Relaxed structures: P42/mnm TiO2(100) on Pm-3m SrZrO3(100)

4 cells of TiO2(100) on 3 of SrZrO3(100), with [001] along [011]; the film is strained by −1.0% and −4.3% in the plane and +3.3% along its normal. The learned potential PET-MAD placed the film on the substrate, for up to three pairs of terminations. DFT then relaxed up to 6 Å on each side of the interface, with the rest of the substrate held and the rest of the film rigid, and the same atoms of each slab alone.

The interface (109 O, 15 Sr, 32 Ti and 15 Zr atoms), relaxed in r2SCAN+rVV10:
171
Lattice="4.1398 4.1398 0 -8.2797 4.1398 0 0 0 51.84" pbc="T T F"
O -2.088 2.053 6.504
O 2.052 2.053 6.504
O -2.088 6.193 6.504
Sr -8.268 4.151 6.815
Sr -4.128 4.151 6.815
Sr 0.012 4.151 6.815
Zr -2.071 2.069 8.529
Zr 2.069 2.069 8.529
Zr -2.071 6.209 8.529
O -0.002 2.063 8.586
O -6.213 4.137 8.586
O -2.073 4.137 8.586
O 2.067 4.137 8.586
O -4.142 6.203 8.586
O -0.003 6.203 8.586
O -2.07 2.069 10.661
O 2.069 2.069 10.661
Sr -4.14 4.137 10.722
Sr 0 4.137 10.722
O -2.07 6.209 10.661
Sr -4.14 8.277 10.722
O -4.14 2.07 12.717
Zr -2.07 2.07 12.717
O 0 2.07 12.717
Zr 2.07 2.07 12.717
O -6.21 4.14 12.717
O -2.07 4.14 12.717
O 2.07 4.14 12.717
O -4.14 6.21 12.717
Zr -2.07 6.21 12.717
Sr 0 0 14.787
O -2.07 2.07 14.787
O 2.07 2.07 14.787
Sr -4.14 4.14 14.787
Sr 0 4.14 14.787
O -2.07 6.21 14.787
O -4.14 2.07 16.857
Zr -2.07 2.07 16.857
O 0 2.07 16.857
Zr 2.07 2.07 16.857
O -6.21 4.14 16.857
O -2.07 4.14 16.857
O 2.07 4.14 16.857
O -4.14 6.21 16.857
Zr -2.07 6.21 16.857
Sr 0 0 18.927
O -2.07 2.07 18.927
O 2.07 2.07 18.927
Sr -4.14 4.14 18.927
Sr 0 4.14 18.927
O -2.07 6.21 18.927
O -5.808 4.143 20.821
O -4.142 6.621 20.855
O 0.014 1.786 20.955
Zr -2.128 2.017 20.969
O -2.284 4.161 21
Zr -6.184 6.16 20.985
Zr -2.127 6.264 21.016
O 1.832 4.077 21.09
O -0.058 6.048 21.141
O -1.885 2.127 22.931
Sr -4.126 4.013 22.953
Sr -0.067 4.105 23.047
Sr 3.992 4.18 22.98
O -5.875 5.859 23.104
O -2.422 6.607 23.163
O -0.034 6.187 24.506
O -2.143 4.19 24.556
O 2.051 4.115 24.692
O 0.014 2.053 24.79
Zr -2.114 2.075 24.914
Zr 1.99 2.113 25.08
Zr -1.999 6.111 25.139
O -6.164 4.094 25.893
O -4.082 6.189 25.888
O -2.74 2.743 26.824
O -1.023 5.178 26.984
O 1.874 2.281 27.149
O -0.21 0.225 27.227
Ti -6.731 4.591 27.67
Ti -4.584 6.746 27.661
Ti -1.506 3.624 28.032
Ti 0.534 5.654 28.048
O 0.269 3.877 28.639
O -4.901 4.915 28.606
O -2.82 6.972 28.557
O -1.855 1.865 28.825
O 0.763 1.325 29.448
O -4.447 2.392 29.358
O 2.828 3.392 29.448
O -2.381 4.456 29.351
Ti -4.185 4.196 30.149
Ti -0.934 0.964 30.234
Ti 1.161 3.008 30.24
Ti -2.077 6.226 30.238
O -5.816 3.746 31.022
O -3.736 5.826 31.022
O -0.588 2.694 31.116
O 1.45 4.735 31.116
O -3.214 3.224 31.713
O -1.161 5.31 31.693
O -0.085 0.093 31.778
O 1.994 2.154 31.76
Ti -1.514 3.586 32.591
Ti -6.689 4.621 32.591
Ti 0.556 5.656 32.591
Ti -4.619 6.691 32.591
O -1.911 1.92 33.485
O 0.159 3.99 33.485
O -5.015 5.025 33.485
O -2.946 7.095 33.485
O 0.675 1.406 34.068
O -4.5 2.441 34.068
O 2.745 3.476 34.068
O -2.43 4.511 34.068
Ti -0.997 0.999 34.961
Ti 1.073 3.069 34.961
Ti -4.102 4.104 34.961
Ti -2.032 6.173 34.961
O -0.596 2.671 35.855
O -5.771 3.706 35.855
O 1.474 4.741 35.855
O -3.701 5.776 35.855
O -0.078 0.082 36.439
O 1.992 2.152 36.439
O -3.183 3.187 36.439
O -1.113 5.257 36.439
Ti -1.514 3.586 37.331
Ti -6.689 4.621 37.331
Ti 0.556 5.656 37.331
Ti -4.619 6.691 37.331
O -1.911 1.92 38.225
O 0.159 3.99 38.225
O -5.015 5.025 38.225
O -2.946 7.095 38.225
O 0.675 1.406 38.809
O -4.5 2.441 38.809
O 2.745 3.476 38.809
O -2.43 4.511 38.809
Ti -0.997 0.999 39.701
Ti 1.073 3.069 39.701
Ti -4.102 4.104 39.701
Ti -2.032 6.173 39.701
O -0.578 2.661 40.581
O -5.753 3.696 40.581
O 1.492 4.731 40.581
O -3.683 5.766 40.581
O -0.062 0.074 41.219
O 2.008 2.144 41.219
O -3.167 3.179 41.219
O -1.097 5.249 41.219
Ti -1.536 3.607 42.091
Ti -6.711 4.642 42.091
Ti 0.534 5.677 42.091
Ti -4.641 6.712 42.091
O -1.818 1.83 42.921
O 0.251 3.9 42.921
O -4.923 4.935 42.921
O -2.853 7.005 42.921
O 0.838 1.246 43.634
O -4.337 2.281 43.634
O 2.908 3.316 43.634
O -2.267 4.351 43.634
Ti -1.051 1.051 44.387
Ti 1.019 3.121 44.387
Ti -4.156 4.156 44.387
Ti -2.086 6.226 44.387
O -0.407 2.482 45.347
O -5.582 3.517 45.347
O 1.663 4.552 45.347
O -3.512 5.587 45.347

The strained slab of P42/mnm TiO2(100) alone (64 O and 32 Ti atoms), relaxed in r2SCAN+rVV10:
96
Lattice="4.1398 4.1398 0 -8.2797 4.1398 0 0 0 32" pbc="T T F"
O -2.988 3.005 6.8
O -0.917 5.074 6.799
O -6.092 6.109 6.799
O -4.022 8.179 6.799
Ti -1.561 3.647 7.759
Ti -6.735 4.682 7.759
Ti 0.51 5.717 7.759
Ti -4.665 6.752 7.759
O -1.751 1.768 8.515
O 0.319 3.838 8.515
O -4.856 4.873 8.515
O -2.786 6.943 8.515
O 0.776 1.311 9.24
O -4.399 2.346 9.24
O 2.846 3.381 9.24
O -2.329 4.416 9.24
Ti -1.008 1.021 10.056
Ti 1.061 3.091 10.055
Ti -4.112 4.127 10.056
Ti -2.043 6.197 10.056
O -0.589 2.675 10.923
O -5.763 3.71 10.923
O 1.481 4.745 10.923
O -3.694 5.78 10.923
O -0.071 0.087 11.576
O 1.999 2.157 11.576
O -3.176 3.192 11.576
O -1.106 5.262 11.576
Ti -1.51 3.59 12.444
Ti -6.685 4.625 12.444
Ti 0.56 5.66 12.444
Ti -4.615 6.695 12.444
O -1.906 1.923 13.338
O 0.163 3.993 13.338
O -5.011 5.028 13.338
O -2.941 7.098 13.338
O 0.679 1.409 13.921
O -4.496 2.444 13.921
O 2.749 3.479 13.921
O -2.426 4.514 13.921
Ti -0.993 1.002 14.814
Ti 1.077 3.072 14.814
Ti -4.098 4.107 14.814
Ti -2.028 6.177 14.814
O -0.592 2.674 15.708
O -5.767 3.709 15.708
O 1.478 4.744 15.708
O -3.697 5.779 15.708
O -0.074 0.086 16.292
O 1.996 2.156 16.292
O -3.179 3.19 16.292
O -1.109 5.26 16.292
Ti -1.51 3.59 17.185
Ti -6.685 4.625 17.185
Ti 0.56 5.66 17.185
Ti -4.615 6.695 17.185
O -1.906 1.923 18.078
O 0.163 3.993 18.078
O -5.011 5.028 18.078
O -2.941 7.098 18.078
O 0.679 1.409 18.662
O -4.496 2.444 18.662
O 2.749 3.479 18.662
O -2.426 4.514 18.662
Ti -0.993 1.002 19.554
Ti 1.077 3.072 19.554
Ti -4.098 4.107 19.554
Ti -2.028 6.177 19.554
O -0.574 2.665 20.434
O -5.749 3.7 20.434
O 1.496 4.735 20.434
O -3.679 5.77 20.434
O -0.058 0.078 21.072
O 2.012 2.148 21.072
O -3.163 3.183 21.072
O -1.093 5.253 21.072
Ti -1.532 3.61 21.945
Ti -6.706 4.645 21.945
Ti 0.538 5.68 21.945
Ti -4.637 6.715 21.945
O -1.814 1.834 22.774
O 0.256 3.904 22.774
O -4.919 4.939 22.774
O -2.849 7.009 22.774
O 0.842 1.25 23.487
O -4.333 2.285 23.487
O 2.912 3.32 23.487
O -2.263 4.355 23.487
Ti -1.047 1.055 24.24
Ti 1.023 3.125 24.24
Ti -4.152 4.16 24.24
Ti -2.082 6.23 24.24
O -0.403 2.486 25.201
O -5.578 3.521 25.201
O 1.667 4.556 25.201
O -3.508 5.591 25.201

The interface (109 O, 15 Sr, 32 Ti and 15 Zr atoms), relaxed in r2SCAN+rVV10:
171
Lattice="4.1398 4.1398 0 -8.2797 4.1398 0 0 0 51.84" pbc="T T F"
Zr -2.072 2.065 6.667
O 0.002 2.064 6.68
O -6.204 4.136 6.679
O -2.064 4.136 6.679
O 2.075 4.136 6.679
Zr -6.212 6.205 6.667
O -4.138 6.204 6.68
Zr -2.072 6.205 6.667
O 0.002 6.204 6.68
Sr -4.148 4.134 8.501
Sr -0.008 4.134 8.501
Sr 4.132 4.134 8.501
O -2.065 2.068 8.62
O -6.205 6.208 8.62
O -2.065 6.208 8.62
O -4.136 2.07 10.707
Zr -2.069 2.069 10.712
O 0.004 2.07 10.707
O -6.196 4.139 10.709
O -2.056 4.139 10.709
O 2.084 4.139 10.709
Zr -6.209 6.209 10.712
O -4.136 6.21 10.707
Zr -2.069 6.209 10.712
Sr 0 0 12.758
O -2.07 2.07 12.758
O 2.07 2.07 12.758
Sr -4.14 4.14 12.758
Sr 0 4.14 12.758
O -2.07 6.21 12.758
O -4.14 2.07 14.828
Zr -2.07 2.07 14.828
O 0 2.07 14.828
Zr 2.07 2.07 14.828
O -6.21 4.14 14.828
O -2.07 4.14 14.828
O 2.07 4.14 14.828
O -4.14 6.21 14.828
Zr -2.07 6.21 14.828
Sr 0 0 16.898
O -2.07 2.07 16.898
O 2.07 2.07 16.898
Sr -4.14 4.14 16.898
Sr 0 4.14 16.898
O -2.07 6.21 16.898
O -4.14 2.07 18.968
Zr -2.07 2.07 18.968
O 0 2.07 18.968
Zr 2.07 2.07 18.968
O -6.21 4.14 18.968
O -2.07 4.14 18.968
O 2.07 4.14 18.968
O -4.14 6.21 18.968
Zr -2.07 6.21 18.968
Sr 0.005 4.174 20.943
O 1.861 2.215 21.019
Sr -8.225 4.182 20.975
Sr -4.04 4.171 21.002
O -1.972 5.983 21.002
O -2.105 2.054 21.083
O -5.932 4.153 22.693
O -4.162 6.468 22.724
Zr -6.166 6.139 23.041
Zr -2.133 2.019 23.135
Zr -2.127 6.229 23.142
O 0.002 1.911 23.166
O -2.235 4.096 23.277
O 1.927 4.074 23.257
O -0.03 6.032 23.272
Sr -0.085 3.996 24.887
Sr 3.983 4.093 24.855
O -2.383 6.788 24.979
Sr -4.313 3.963 25.122
O -1.843 1.954 25.252
O -5.78 5.931 25.287
O -0.014 6.009 26.45
O -2.181 4.126 26.559
O 0.38 1.514 26.827
O 2.545 3.884 26.9
Ti -2.324 2.275 26.998
Ti -6.134 6.232 27.202
Ti -0.912 4.985 27.822
Ti -8.124 4.081 27.968
O -6.295 4.358 28.216
O -4.326 6.371 28.161
O -1.089 3.171 28.41
O 0.9 5.339 28.497
O -1.789 5.943 29.043
O 1.365 2.796 29.174
O -3.854 3.899 29.173
O -0.682 0.703 29.33
Ti -5.515 3.563 29.926
Ti -3.539 5.526 29.915
Ti 1.645 4.42 29.968
Ti -0.434 2.489 30.075
O -3.149 7.332 30.727
O -0.035 4.181 30.833
O -5.228 5.254 30.768
O -2.088 2.125 30.865
O 0.504 1.609 31.531
O -4.691 2.628 31.458
O 2.559 3.669 31.542
O -2.605 4.73 31.461
Ti -2.982 3.004 32.339
Ti -0.912 5.074 32.339
Ti -6.087 6.109 32.339
Ti -4.017 8.179 32.339
O -1.308 3.408 33.232
O -6.483 4.443 33.232
O 0.762 5.478 33.232
O -4.413 6.513 33.232
O -0.792 0.824 33.816
O 1.277 2.894 33.816
O -3.897 3.929 33.816
O -1.827 5.999 33.816
Ti -0.395 2.487 34.708
Ti -5.569 3.522 34.708
Ti 1.675 4.557 34.708
Ti -3.499 5.592 34.708
O -2.064 2.089 35.602
O 0.006 4.159 35.602
O -5.169 5.194 35.602
O -3.099 7.264 35.602
O 0.524 1.57 36.187
O -4.65 2.605 36.187
O 2.594 3.64 36.187
O -2.581 4.675 36.187
Ti -2.982 3.004 37.079
Ti -0.912 5.074 37.079
Ti -6.087 6.109 37.079
Ti -4.017 8.179 37.079
O -1.308 3.408 37.972
O -6.483 4.443 37.972
O 0.762 5.478 37.972
O -4.413 6.513 37.972
O -0.792 0.824 38.556
O 1.277 2.894 38.556
O -3.897 3.929 38.556
O -1.827 5.999 38.556
Ti -0.395 2.487 39.448
Ti -5.569 3.522 39.448
Ti 1.675 4.557 39.448
Ti -3.499 5.592 39.448
O -2.046 2.079 40.328
O 0.024 4.149 40.328
O -5.151 5.184 40.328
O -3.081 7.254 40.328
O 0.54 1.562 40.967
O -4.634 2.597 40.967
O 2.61 3.632 40.967
O -2.564 4.667 40.967
Ti -3.003 3.025 41.839
Ti -0.933 5.095 41.839
Ti -6.108 6.13 41.839
Ti -4.038 8.2 41.839
O -1.216 3.318 42.669
O -6.391 4.353 42.669
O 0.854 5.388 42.669
O -4.321 6.423 42.669
O -0.629 0.664 43.382
O 1.44 2.734 43.382
O -3.734 3.769 43.382
O -1.664 5.839 43.382
Ti -0.448 2.539 44.135
Ti -5.623 3.574 44.135
Ti 1.621 4.609 44.135
Ti -3.553 5.644 44.135
O -1.874 1.901 45.095
O 0.196 3.97 45.095
O -4.979 5.005 45.095
O -2.909 7.075 45.095
